Relaxed surfaces of Ti3NC2 (Immm)

Miller indices refer to the conventional cell with roughly a = 3.0 Å, b = 9.1 Å, c = 4.3 Å. A slab's termination, or an adsorbate's site, needn't be the most stable one. Unless it was free, the lattice is the bulk crystal's, which may come from another functional.

A (010) slab (8 C, 4 N and 12 Ti atoms), relaxed in r2SCAN:
24
Lattice="4.291 0 0 0 6.0708 0 0 0 23.8167" pbc="T T F"
N 2.146 1.518 7.48
Ti 0 1.518 7.57
C 0 0.038 8.842
C 0 2.998 8.842
Ti 2.146 0.096 8.935
Ti 2.146 2.939 8.935
Ti 0 4.553 10.326
C 2.146 4.553 10.331
C 2.146 1.518 10.395
Ti 0 1.518 10.464
N 0 3.049 11.908
Ti 2.146 3.056 11.908
Ti 2.146 6.05 11.908
N 0 6.057 11.908
Ti 0 1.518 13.352
C 2.146 1.518 13.422
Ti 0 4.553 13.491
C 2.146 4.553 13.486
Ti 2.146 0.096 14.882
Ti 2.146 2.939 14.882
C 0 0.038 14.975
C 0 2.998 14.975
Ti 0 1.518 16.247
N 2.146 1.518 16.337

A (010) slab with H added as an adsorbate (16 C, 1 H, 8 N and 24 Ti atoms), relaxed in r2SCAN with the first 28 atoms held:
49
Lattice="4.291 6.0708 0 -4.291 6.0708 0 0 0 23.8167" pbc="T T F"
N -2.146 7.589 6.23
N 2.146 7.589 6.23
Ti 0 1.518 6.32
Ti 0 7.589 6.32
C 0 0.038 7.592
C 0 2.998 7.592
C 0 6.109 7.592
C 0 9.068 7.592
Ti -2.146 6.167 7.685
Ti 2.146 6.167 7.685
Ti -2.146 9.01 7.685
Ti 2.146 9.01 7.685
C -2.146 4.553 9.081
Ti 0 4.553 9.076
C 2.146 4.553 9.081
C -2.146 7.589 9.145
C 2.146 7.589 9.145
Ti 0 10.624 9.076
Ti 0 1.518 9.214
Ti 0 7.589 9.214
N 0 3.049 10.658
Ti -2.146 3.056 10.658
Ti 2.146 3.056 10.658
Ti -2.146 6.05 10.658
Ti 2.146 6.05 10.658
N 0 6.057 10.658
N 0 9.12 10.658
N 0 12.128 10.658
Ti 0 1.518 12.117
Ti 0 7.589 12.117
C -2.146 4.553 12.232
Ti -0.014 4.553 12.224
C 2.146 4.553 12.21
C -2.146 7.6 12.161
C 2.146 7.577 12.161
Ti 0.014 10.624 12.224
Ti -2.146 6.193 13.623
Ti 2.146 8.984 13.623
C 0.016 0.047 13.712
C -0.016 2.988 13.712
C -0.016 6.118 13.712
Ti 2.146 6.072 13.718
Ti -2.146 9.105 13.718
C 0.016 9.059 13.712
H 2.146 4.553 14.844
Ti 0 1.518 15
Ti 0 7.589 15
N -2.146 7.591 15.084
N 2.146 7.586 15.084

A (010) slab with H added as an adsorbate (16 C, 1 H, 8 N and 24 Ti atoms), relaxed in r2SCAN with the first 28 atoms held:
49
Lattice="4.291 6.0708 0 -4.291 6.0708 0 0 0 23.8167" pbc="T T F"
N -2.146 7.589 6.23
N 2.146 7.589 6.23
Ti 0 1.518 6.32
Ti 0 7.589 6.32
C 0 0.038 7.592
C 0 2.998 7.592
C 0 6.109 7.592
C 0 9.068 7.592
Ti -2.146 6.167 7.685
Ti 2.146 6.167 7.685
Ti -2.146 9.01 7.685
Ti 2.146 9.01 7.685
C -2.146 4.553 9.081
Ti 0 4.553 9.076
C 2.146 4.553 9.081
C -2.146 7.589 9.145
C 2.146 7.589 9.145
Ti 0 10.624 9.076
Ti 0 1.518 9.214
Ti 0 7.589 9.214
N 0 3.049 10.658
Ti -2.146 3.056 10.658
Ti 2.146 3.056 10.658
Ti -2.146 6.05 10.658
Ti 2.146 6.05 10.658
N 0 6.057 10.658
N 0 9.12 10.658
N 0 12.128 10.658
Ti 0.003 1.518 12.103
Ti -0.003 7.589 12.103
C 2.146 4.544 12.235
C -2.145 4.563 12.235
Ti 0 4.553 12.226
C -2.146 7.589 12.197
C 2.145 7.589 12.164
Ti 0 10.624 12.226
Ti -2.146 6.137 13.622
Ti 2.145 6.151 13.602
Ti -2.146 9.04 13.622
Ti 2.145 9.026 13.602
C -0.005 0.037 13.728
C -0.005 2.999 13.728
C 0.005 6.107 13.728
C 0.005 9.07 13.728
Ti -0.088 1.518 14.989
Ti 0.088 7.589 14.989
N 2.146 7.589 15.101
N -2.148 7.589 15.252
H -2.144 7.589 16.278

A (010) slab with Cl added as an adsorbate (16 C, 1 Cl, 8 N and 24 Ti atoms), relaxed in r2SCAN with the first 28 atoms held:
49
Lattice="4.291 6.0708 0 -4.291 6.0708 0 0 0 23.8167" pbc="T T F"
N -2.146 7.589 6.23
N 2.146 7.589 6.23
Ti 0 1.518 6.32
Ti 0 7.589 6.32
C 0 0.038 7.592
C 0 2.998 7.592
C 0 6.109 7.592
C 0 9.068 7.592
Ti -2.146 6.167 7.685
Ti 2.146 6.167 7.685
Ti -2.146 9.01 7.685
Ti 2.146 9.01 7.685
C -2.146 4.553 9.081
Ti 0 4.553 9.076
C 2.146 4.553 9.081
C -2.146 7.589 9.145
C 2.146 7.589 9.145
Ti 0 10.624 9.076
Ti 0 1.518 9.214
Ti 0 7.589 9.214
N 0 3.049 10.658
Ti -2.146 3.056 10.658
Ti 2.146 3.056 10.658
Ti -2.146 6.05 10.658
Ti 2.146 6.05 10.658
N 0 6.057 10.658
N 0 9.12 10.658
N 0 12.128 10.658
Ti 0 1.517 12.114
Ti 0 7.588 12.114
C -2.146 4.553 12.223
Ti -0.009 4.553 12.234
C 2.146 4.553 12.244
C -2.146 7.597 12.159
C 2.146 7.579 12.159
Ti 0.009 10.624 12.234
Ti -2.146 6.189 13.618
Ti 2.146 8.988 13.618
C 0.012 0.053 13.7
C -0.011 2.982 13.7
C -0.012 6.123 13.7
Ti 2.146 6.099 13.722
Ti -2.146 9.077 13.722
C 0.011 9.053 13.7
Ti 0.001 1.518 15.001
Ti -0.001 7.588 15.001
N -2.146 7.535 15.069
N 2.146 7.642 15.07
Cl 2.146 4.552 15.692

A (010) slab with Cl added as an adsorbate (16 C, 1 Cl, 8 N and 24 Ti atoms), relaxed in r2SCAN with the first 28 atoms held:
49
Lattice="4.291 6.0708 0 -4.291 6.0708 0 0 0 23.8167" pbc="T T F"
N -2.146 7.589 6.23
N 2.146 7.589 6.23
Ti 0 1.518 6.32
Ti 0 7.589 6.32
C 0 0.038 7.592
C 0 2.998 7.592
C 0 6.109 7.592
C 0 9.068 7.592
Ti -2.146 6.167 7.685
Ti 2.146 6.167 7.685
Ti -2.146 9.01 7.685
Ti 2.146 9.01 7.685
C -2.146 4.553 9.081
Ti 0 4.553 9.076
C 2.146 4.553 9.081
C -2.146 7.589 9.145
C 2.146 7.589 9.145
Ti 0 10.624 9.076
Ti 0 1.518 9.214
Ti 0 7.589 9.214
N 0 3.049 10.658
Ti -2.146 3.056 10.658
Ti 2.146 3.056 10.658
Ti -2.146 6.05 10.658
Ti 2.146 6.05 10.658
N 0 6.057 10.658
N 0 9.12 10.658
N 0 12.128 10.658
Ti 0 1.518 12.12
Ti 0 7.588 12.098
C -2.146 4.553 12.23
C 2.146 4.553 12.23
C -2.151 7.588 12.166
C 2.151 7.588 12.166
Ti 0 4.549 12.269
Ti 0 10.627 12.268
Ti -2.153 6.176 13.642
Ti 2.153 6.176 13.642
Ti -2.154 9.001 13.642
Ti 2.154 9.001 13.642
C 0 0.032 13.741
C 0 3.002 13.741
C 0 6.111 13.705
C 0 9.065 13.704
N -2.087 7.588 15.018
Ti 0 7.589 14.996
N 2.087 7.588 15.018
Ti 0 1.515 15.131
Cl 0 1.493 17.403

A (010) slab (16 C, 8 N and 24 Ti atoms), relaxed in HSE06+D4 with the first 28 atoms held:
48
Lattice="4.291 6.0708 0 -4.291 6.0708 0 0 0 23.8167" pbc="T T F"
N -2.146 7.589 6.23
N 2.146 7.589 6.23
Ti 0 1.518 6.32
Ti 0 7.589 6.32
C 0 0.038 7.592
C 0 2.998 7.592
C 0 6.109 7.592
C 0 9.068 7.592
Ti -2.146 6.167 7.685
Ti 2.146 6.167 7.685
Ti -2.146 9.01 7.685
Ti 2.146 9.01 7.685
C -2.146 4.553 9.081
Ti 0 4.553 9.076
C 2.146 4.553 9.081
C -2.146 7.589 9.145
C 2.146 7.589 9.145
Ti 0 10.624 9.076
Ti 0 1.518 9.214
Ti 0 7.589 9.214
N 0 3.049 10.658
Ti -2.146 3.056 10.658
Ti 2.146 3.056 10.658
Ti -2.146 6.05 10.658
Ti 2.146 6.05 10.658
N 0 6.057 10.658
N 0 9.12 10.658
N 0 12.128 10.658
Ti 0 1.518 12.074
C -2.146 7.589 12.14
Ti 0 7.589 12.074
C 2.146 7.589 12.14
C -2.146 4.553 12.212
Ti 0 4.553 12.214
C 2.146 4.553 12.212
Ti 0 10.624 12.214
Ti -2.146 6.171 13.585
Ti 2.146 6.171 13.585
Ti -2.146 9.006 13.585
Ti 2.146 9.006 13.585
C 0 0.047 13.675
C 0 2.989 13.675
C 0 6.117 13.675
C 0 9.06 13.675
Ti 0 1.518 14.928
Ti 0 7.589 14.928
N -2.146 7.589 15.013
N 2.146 7.589 15.013

A (010) slab with H added as an adsorbate (16 C, 1 H, 8 N and 24 Ti atoms), relaxed in HSE06+D4 with the first 28 atoms held:
49
Lattice="4.291 6.0708 0 -4.291 6.0708 0 0 0 23.8167" pbc="T T F"
N -2.146 7.589 6.23
N 2.146 7.589 6.23
Ti 0 1.518 6.32
Ti 0 7.589 6.32
C 0 0.038 7.592
C 0 2.998 7.592
C 0 6.109 7.592
C 0 9.068 7.592
Ti -2.146 6.167 7.685
Ti 2.146 6.167 7.685
Ti -2.146 9.01 7.685
Ti 2.146 9.01 7.685
C -2.146 4.553 9.081
Ti 0 4.553 9.076
C 2.146 4.553 9.081
C -2.146 7.589 9.145
C 2.146 7.589 9.145
Ti 0 10.624 9.076
Ti 0 1.518 9.214
Ti 0 7.589 9.214
N 0 3.049 10.658
Ti -2.146 3.056 10.658
Ti 2.146 3.056 10.658
Ti -2.146 6.05 10.658
Ti 2.146 6.05 10.658
N 0 6.057 10.658
N 0 9.12 10.658
N 0 12.128 10.658
Ti 0 1.518 12.09
C -2.146 7.601 12.131
Ti 0 7.589 12.09
C 2.146 7.576 12.131
C -2.146 4.553 12.206
Ti -0.017 4.553 12.196
C 2.146 4.553 12.181
Ti 0.017 10.624 12.196
Ti -2.146 6.193 13.577
Ti 2.146 8.984 13.577
C 0.017 0.057 13.661
C -0.017 2.978 13.661
C -0.017 6.128 13.661
Ti 2.146 6.074 13.669
C 0.017 9.049 13.661
Ti -2.146 9.103 13.669
H 2.146 4.553 14.779
Ti 0 1.518 14.932
Ti 0 7.589 14.932
N -2.146 7.593 15.011
N 2.146 7.584 15.011

A (010) slab with Cl added as an adsorbate (16 C, 1 Cl, 8 N and 24 Ti atoms), relaxed in HSE06+D4 with the first 28 atoms held:
49
Lattice="4.291 6.0708 0 -4.291 6.0708 0 0 0 23.8167" pbc="T T F"
N -2.146 7.589 6.23
N 2.146 7.589 6.23
Ti 0 1.518 6.32
Ti 0 7.589 6.32
C 0 0.038 7.592
C 0 2.998 7.592
C 0 6.109 7.592
C 0 9.068 7.592
Ti -2.146 6.167 7.685
Ti 2.146 6.167 7.685
Ti -2.146 9.01 7.685
Ti 2.146 9.01 7.685
C -2.146 4.553 9.081
Ti 0 4.553 9.076
C 2.146 4.553 9.081
C -2.146 7.589 9.145
C 2.146 7.589 9.145
Ti 0 10.624 9.076
Ti 0 1.518 9.214
Ti 0 7.589 9.214
N 0 3.049 10.658
Ti -2.146 3.056 10.658
Ti 2.146 3.056 10.658
Ti -2.146 6.05 10.658
Ti 2.146 6.05 10.658
N 0 6.057 10.658
N 0 9.12 10.658
N 0 12.128 10.658
Ti 0 1.518 12.085
C -2.146 7.598 12.129
Ti 0 7.589 12.085
C 2.146 7.579 12.129
C -2.146 4.553 12.197
Ti -0.011 4.553 12.205
C 2.146 4.553 12.216
Ti 0.011 10.624 12.205
C 0.012 0.062 13.649
C -0.013 2.974 13.649
C -0.012 6.133 13.649
Ti -2.146 6.192 13.573
C 0.013 9.045 13.649
Ti 2.146 8.986 13.573
Ti 2.146 6.103 13.67
Ti -2.146 9.075 13.67
Ti -0.001 1.518 14.932
Ti 0.001 7.589 14.932
N -2.146 7.54 14.997
N 2.146 7.637 14.996
Cl 2.146 4.553 15.615
